Relaxed crystal structures

La4Mg3O9 (Cmc21), relaxed in HSE06:
{"group": "Cmc2_1", "cell": {"a": 28.093, "b": 5.649, "c": 5.495}, "sites": [["La", "8b", 0.0789, 0.7686, 0.485], ["La", "8b", 0.2004, 0.7367, 0.4934], ["Mg", "4a", 0, 0.6886, 0.9494], ["Mg", "8b", 0.1396, 0.7492, -0.0059], ["O", "4a", 0, 0.6366, 0.5885], ["O", "8b", 0.0619, 0.8228, 0.0225], ["O", "8b", 0.147, 1.002, 0.2429], ["O", "8b", 0.1323, 0.5036, 0.7409], ["O", "8b", 0.2184, 0.685, 0.9993]]}

Sr3Y4O9 (C2/m), relaxed in HSE06:
{"group": "C2/m", "cell": {"a": 11.395, "b": 3.365, "c": 12.931, "beta": 102.25}, "sites": [["Sr", "2a", 0, 0, 0], ["Sr", "4i", 0.5578, 0, 0.2859], ["Y", "4i", 0.7681, 0, 0.1288], ["Y", "4i", 0.8504, 0, 0.4361], ["O", "4i", 0.3593, 0, 0.0523], ["O", "4i", 0.1493, 0, 0.1644], ["O", "4i", 0.9005, 0, 0.2804], ["O", "4i", 0.2147, 0, 0.4071], ["O", "2d", 0, 0.5, 0.5]]}

Ba3Lu4O9 (R32), relaxed in HSE06:
{"group": "R32", "cell": {"a": 6.006, "c": 24.967}, "sites": [["Ba", "3a", 0, 0, 0], ["Ba", "6c", 0, 0, 0.4175], ["Lu", "6c", 0, 0, 0.1567], ["Lu", "6c", 0, 0, 0.2817], ["O", "9d", 0.4448, 0, 0], ["O", "18f", 0.013, 0.5581, 0.4437]]}

Zn3Al4O9 (C2/m), relaxed in HSE06:
{"group": "C2/m", "cell": {"a": 9.423, "b": 2.785, "c": 11.034, "beta": 102.22}, "sites": [["Zn", "2a", 0, 0, 0], ["Zn", "4i", 0.5546, 0, 0.2833], ["Al", "4i", 0.7679, 0, 0.1283], ["Al", "4i", 0.8495, 0, 0.437], ["O", "4i", 0.3598, 0, 0.0564], ["O", "4i", 0.1456, 0, 0.1606], ["O", "4i", 0.8966, 0, 0.2819], ["O", "4i", 0.2098, 0, 0.4059], ["O", "2d", 0, 0.5, 0.5]]}

Ba3Al4O9 (P6322), relaxed in HSE06:
{"group": "P6_322", "cell": {"a": 5.184, "c": 22.756}, "sites": [["Ba", "2c", "1/3", "2/3", 0.25], ["Ba", "4f", "1/3", "2/3", 0.438], ["Al", "4e", 0, 0, 0.3265], ["Al", "4f", "1/3", "2/3", 0.8727], ["O", "2b", 0, 0, 0.25], ["O", "4f", "1/3", "2/3", 0.9496], ["O", "12i", 0.3345, 0.3114, 0.3481]]}
